Relaxed structures from a DFT study of Ru(CO)3 adsorbed on Ru/Si-terminated CsCl-type RuSi(110)

They can include metastable forms and reference structures, such as a clean host or a free molecule. Learned potentials proposed many of the starting structures, and made any amorphous part.

A slab (C3O3Ru33Si32), relaxed in rev-vdW-DF2 with the first 32 atoms held:
71
Lattice="10.1525 0 0 -3.3842 9.5719 0 0 0 22.5" pbc="T T F"
Ru 0.846 1.196 6
Si 3.384 1.196 6
Ru 5.922 1.196 6
Si 8.46 1.196 6
Si 0 3.59 6
Ru 2.538 3.59 6
Si 5.076 3.59 6
Ru 7.614 3.59 6
Ru -0.846 5.982 6
Si 1.692 5.982 6
Ru 4.23 5.982 6
Si 6.768 5.982 6
Si -1.692 8.375 6
Ru 0.846 8.375 6
Si 3.384 8.375 6
Ru 5.922 8.375 6
Si 0 0 8.072
Ru 2.538 0 8.072
Si 5.076 0 8.072
Ru 7.614 0 8.072
Ru -0.846 2.393 8.072
Si 1.692 2.393 8.072
Ru 4.23 2.393 8.072
Si 6.768 2.393 8.072
Si -1.692 4.786 8.072
Ru 0.846 4.786 8.072
Si 3.384 4.786 8.072
Ru 5.922 4.786 8.072
Ru -2.538 7.179 8.072
Si 0 7.179 8.072
Ru 2.538 7.179 8.072
Si 5.076 7.179 8.072
Ru 0.845 1.196 10.077
Ru 5.926 1.195 10.086
Ru 2.539 3.59 10.083
Ru 7.585 3.611 10.103
Ru -0.849 5.986 10.086
Ru 0.876 8.355 10.103
Ru 5.914 8.364 10.091
Si 3.379 1.189 10.169
Si 8.466 1.204 10.174
Si -0.006 3.582 10.169
Si 5.075 3.574 10.196
Si 1.677 5.976 10.195
Ru 4.223 5.974 10.171
Si 6.786 5.999 10.194
Si -1.687 8.383 10.175
Si 3.394 8.398 10.194
Ru 2.538 0.008 12.113
Ru 7.642 0.033 12.119
Ru -0.839 2.397 12.113
Ru 4.216 2.354 12.11
Ru 0.814 4.761 12.11
Ru -2.516 7.215 12.12
Si 3.292 4.657 12.209
Ru 6.004 4.757 12.229
Si 5.122 7.241 12.219
Ru 2.483 7.25 12.23
Si 0.03 0.044 12.296
Si 5.081 0.012 12.259
Si 1.662 2.35 12.331
Si 6.769 2.387 12.26
Si -1.684 4.795 12.26
Si -0.005 7.178 12.261
Ru 4.084 5.777 14.046
C 5.883 4.893 14.373
C 2.672 7.209 14.363
O 6.616 4.617 15.246
O 2.197 7.825 15.242
C 3.289 4.699 15.408
O 2.78 4.016 16.186

A slab (C3O3Ru33Si32), relaxed in rev-vdW-DF2 with the first 32 atoms held:
71
Lattice="10.1525 0 0 -3.3842 9.5719 0 0 0 22.5" pbc="T T F"
Ru 0.846 1.196 6
Si 3.384 1.196 6
Ru 5.922 1.196 6
Si 8.46 1.196 6
Si 0 3.59 6
Ru 2.538 3.59 6
Si 5.076 3.59 6
Ru 7.614 3.59 6
Ru -0.846 5.982 6
Si 1.692 5.982 6
Ru 4.23 5.982 6
Si 6.768 5.982 6
Si -1.692 8.375 6
Ru 0.846 8.375 6
Si 3.384 8.375 6
Ru 5.922 8.375 6
Si 0 0 8.072
Ru 2.538 0 8.072
Si 5.076 0 8.072
Ru 7.614 0 8.072
Ru -0.846 2.393 8.072
Si 1.692 2.393 8.072
Ru 4.23 2.393 8.072
Si 6.768 2.393 8.072
Si -1.692 4.786 8.072
Ru 0.846 4.786 8.072
Si 3.384 4.786 8.072
Ru 5.922 4.786 8.072
Ru -2.538 7.179 8.072
Si 0 7.179 8.072
Ru 2.538 7.179 8.072
Si 5.076 7.179 8.072
Ru 0.84 1.2 10.099
Ru 5.926 1.194 10.088
Ru 2.538 3.589 10.097
Ru 7.607 3.595 10.089
Ru -0.842 5.98 10.088
Ru 4.227 5.985 10.095
Ru 0.852 8.371 10.095
Ru 5.923 8.375 10.097
Si 3.388 1.189 10.187
Si 8.455 1.2 10.189
Si -0.006 3.593 10.189
Si 5.077 3.594 10.179
Si 1.693 5.985 10.188
Si 6.764 5.98 10.179
Si -1.684 8.374 10.186
Si 3.382 8.374 10.188
Ru 4.253 2.397 12.12
Ru 9.276 2.414 12.134
Ru 0.851 4.797 12.129
Ru 5.913 4.792 12.13
Ru 2.544 7.175 12.137
Ru 7.618 7.156 12.12
Ru -0.845 9.571 12.133
Ru 4.221 9.563 12.129
Si 1.738 2.427 12.244
Si 6.784 2.403 12.247
Si 8.456 4.768 12.247
Si 6.751 9.517 12.243
Si 3.397 4.799 12.267
Si 0.002 7.203 12.271
Si 5.068 7.162 12.267
Si 1.67 9.562 12.271
Ru 0.732 1.275 14.21
C -0.67 2.266 15.048
C 2.211 1.929 15.227
C -2.779 9.233 15.225
O 8.695 2.823 15.686
O 3.098 2.305 15.86
O -2.841 8.271 15.856

A slab (C3O3Ru33Si32), relaxed in rev-vdW-DF2 with the first 32 atoms held:
71
Lattice="10.1525 0 0 -3.3842 9.5719 0 0 0 22.5" pbc="T T F"
Ru 0.846 1.196 6
Si 3.384 1.196 6
Ru 5.922 1.196 6
Si 8.46 1.196 6
Si 0 3.59 6
Ru 2.538 3.59 6
Si 5.076 3.59 6
Ru 7.614 3.59 6
Ru -0.846 5.982 6
Si 1.692 5.982 6
Ru 4.23 5.982 6
Si 6.768 5.982 6
Si -1.692 8.375 6
Ru 0.846 8.375 6
Si 3.384 8.375 6
Ru 5.922 8.375 6
Si 0 0 8.072
Ru 2.538 0 8.072
Si 5.076 0 8.072
Ru 7.614 0 8.072
Ru -0.846 2.393 8.072
Si 1.692 2.393 8.072
Ru 4.23 2.393 8.072
Si 6.768 2.393 8.072
Si -1.692 4.786 8.072
Ru 0.846 4.786 8.072
Si 3.384 4.786 8.072
Ru 5.922 4.786 8.072
Ru -2.538 7.179 8.072
Si 0 7.179 8.072
Ru 2.538 7.179 8.072
Si 5.076 7.179 8.072
Ru 0.846 1.196 10.077
Ru 5.926 1.195 10.086
Ru 2.539 3.591 10.083
Ru 7.585 3.611 10.104
Ru -0.849 5.986 10.087
Ru 0.875 8.355 10.103
Ru 5.914 8.364 10.091
Si 3.379 1.189 10.169
Si 8.467 1.205 10.174
Si -0.005 3.582 10.169
Si 5.075 3.574 10.195
Si 1.678 5.976 10.196
Ru 4.225 5.973 10.171
Si 6.786 5.999 10.194
Si -1.686 8.384 10.174
Si 3.394 8.398 10.194
Ru 2.54 0.008 12.113
Ru 7.641 0.034 12.119
Ru -0.838 2.396 12.113
Ru 4.217 2.355 12.11
Ru 0.814 4.76 12.11
Ru -2.516 7.216 12.119
Si 3.293 4.657 12.212
Ru 6.007 4.758 12.23
Ru 2.485 7.248 12.227
Si 5.122 7.244 12.218
Si 0.031 0.044 12.296
Si 5.082 0.012 12.259
Si 1.662 2.351 12.331
Si 6.77 2.389 12.261
Si -1.682 4.795 12.259
Si -0.005 7.178 12.261
Ru 4.088 5.781 14.046
C 5.903 4.916 14.364
C 2.668 7.194 14.371
O 6.64 4.664 15.243
O 2.174 7.806 15.242
C 3.329 4.691 15.42
O 2.849 4 16.208

A slab (C3O3Ru33Si32), relaxed in rev-vdW-DF2 with the first 32 atoms held:
71
Lattice="10.1525 0 0 -3.3842 9.5719 0 0 0 22.5" pbc="T T F"
Ru 0.846 1.196 6
Si 3.384 1.196 6
Ru 5.922 1.196 6
Si 8.46 1.196 6
Si 0 3.59 6
Ru 2.538 3.59 6
Si 5.076 3.59 6
Ru 7.614 3.59 6
Ru -0.846 5.982 6
Si 1.692 5.982 6
Ru 4.23 5.982 6
Si 6.768 5.982 6
Si -1.692 8.375 6
Ru 0.846 8.375 6
Si 3.384 8.375 6
Ru 5.922 8.375 6
Si 0 0 8.072
Ru 2.538 0 8.072
Si 5.076 0 8.072
Ru 7.614 0 8.072
Ru -0.846 2.393 8.072
Si 1.692 2.393 8.072
Ru 4.23 2.393 8.072
Si 6.768 2.393 8.072
Si -1.692 4.786 8.072
Ru 0.846 4.786 8.072
Si 3.384 4.786 8.072
Ru 5.922 4.786 8.072
Ru -2.538 7.179 8.072
Si 0 7.179 8.072
Ru 2.538 7.179 8.072
Si 5.076 7.179 8.072
Ru 0.852 1.192 10.095
Ru 5.922 1.196 10.097
Ru 2.541 3.587 10.088
Ru 7.608 3.593 10.099
Ru -0.846 5.981 10.097
Ru 4.222 5.987 10.089
Ru 0.843 8.377 10.094
Ru 5.926 8.373 10.087
Si 3.382 1.195 10.188
Si 8.469 1.194 10.186
Si 0.004 3.583 10.187
Si 5.07 3.594 10.189
Si 1.693 5.987 10.179
Si 6.764 5.986 10.188
Si -1.691 8.378 10.187
Si 3.38 8.373 10.179
Ru -0.845 2.391 12.133
Ru 4.222 2.386 12.13
Ru 0.868 4.791 12.12
Ru 5.893 4.808 12.134
Ru -2.532 7.192 12.128
Ru 2.529 7.185 12.13
Ru 4.235 9.549 12.12
Ru -0.84 9.568 12.137
Si 6.751 2.337 12.236
Si 3.4 4.796 12.249
Si 5.072 7.161 12.245
Si 0.002 0.024 12.273
Si 1.67 2.383 12.269
Si -1.647 4.821 12.251
Si 0.013 7.192 12.267
Si 1.684 9.555 12.267
Ru 7.489 3.648 14.21
C 6.137 4.706 15.049
C 7.266 2.05 15.233
C -1.141 4.213 15.216
O 5.381 5.304 15.686
O -0.229 4.539 15.84
O 7.148 1.098 15.871

A slab (C3O3Ru33Si32), relaxed in rev-vdW-DF2 with the first 32 atoms held:
71
Lattice="10.1525 0 0 -3.3842 9.5719 0 0 0 22.5" pbc="T T F"
Ru 0.846 1.196 6
Si 3.384 1.196 6
Ru 5.922 1.196 6
Si 8.46 1.196 6
Si 0 3.59 6
Ru 2.538 3.59 6
Si 5.076 3.59 6
Ru 7.614 3.59 6
Ru -0.846 5.982 6
Si 1.692 5.982 6
Ru 4.23 5.982 6
Si 6.768 5.982 6
Si -1.692 8.375 6
Ru 0.846 8.375 6
Si 3.384 8.375 6
Ru 5.922 8.375 6
Si 0 0 8.072
Ru 2.538 0 8.072
Si 5.076 0 8.072
Ru 7.614 0 8.072
Ru -0.846 2.393 8.072
Si 1.692 2.393 8.072
Ru 4.23 2.393 8.072
Si 6.768 2.393 8.072
Si -1.692 4.786 8.072
Ru 0.846 4.786 8.072
Si 3.384 4.786 8.072
Ru 5.922 4.786 8.072
Ru -2.538 7.179 8.072
Si 0 7.179 8.072
Ru 2.538 7.179 8.072
Si 5.076 7.179 8.072
Ru 0.852 1.193 10.099
Ru 5.919 1.199 10.088
Ru 2.538 3.59 10.097
Ru 7.609 3.594 10.095
Ru -0.85 5.985 10.088
Ru 4.233 5.98 10.095
Ru 0.853 8.37 10.089
Ru 5.922 8.376 10.097
Si 3.39 1.193 10.189
Si 8.456 1.204 10.187
Si -0.008 3.591 10.186
Si 5.079 3.591 10.188
Si 1.696 5.985 10.179
Si 6.768 5.98 10.187
Si -1.687 8.372 10.189
Si 3.383 8.371 10.179
Ru 4.239 2.402 12.129
Ru 9.305 2.395 12.133
Ru 0.842 4.809 12.12
Ru 5.917 4.79 12.137
Ru 2.547 7.173 12.13
Ru 7.609 7.168 12.129
Ru -0.816 9.551 12.134
Ru 4.208 9.568 12.12
Si 1.709 2.448 12.242
Si 0.004 7.197 12.247
Si 6.722 9.538 12.244
Si 1.677 9.562 12.247
Si 6.79 2.403 12.271
Si 3.393 4.803 12.267
Si 8.459 4.763 12.271
Si 5.063 7.166 12.267
Ru 0.959 1.119 14.21
C 2.356 0.126 15.054
C 9.627 0.472 15.223
C 1.085 2.735 15.221
O -0.244 9.139 15.692
O 8.736 0.101 15.854
O 1.145 3.699 15.85
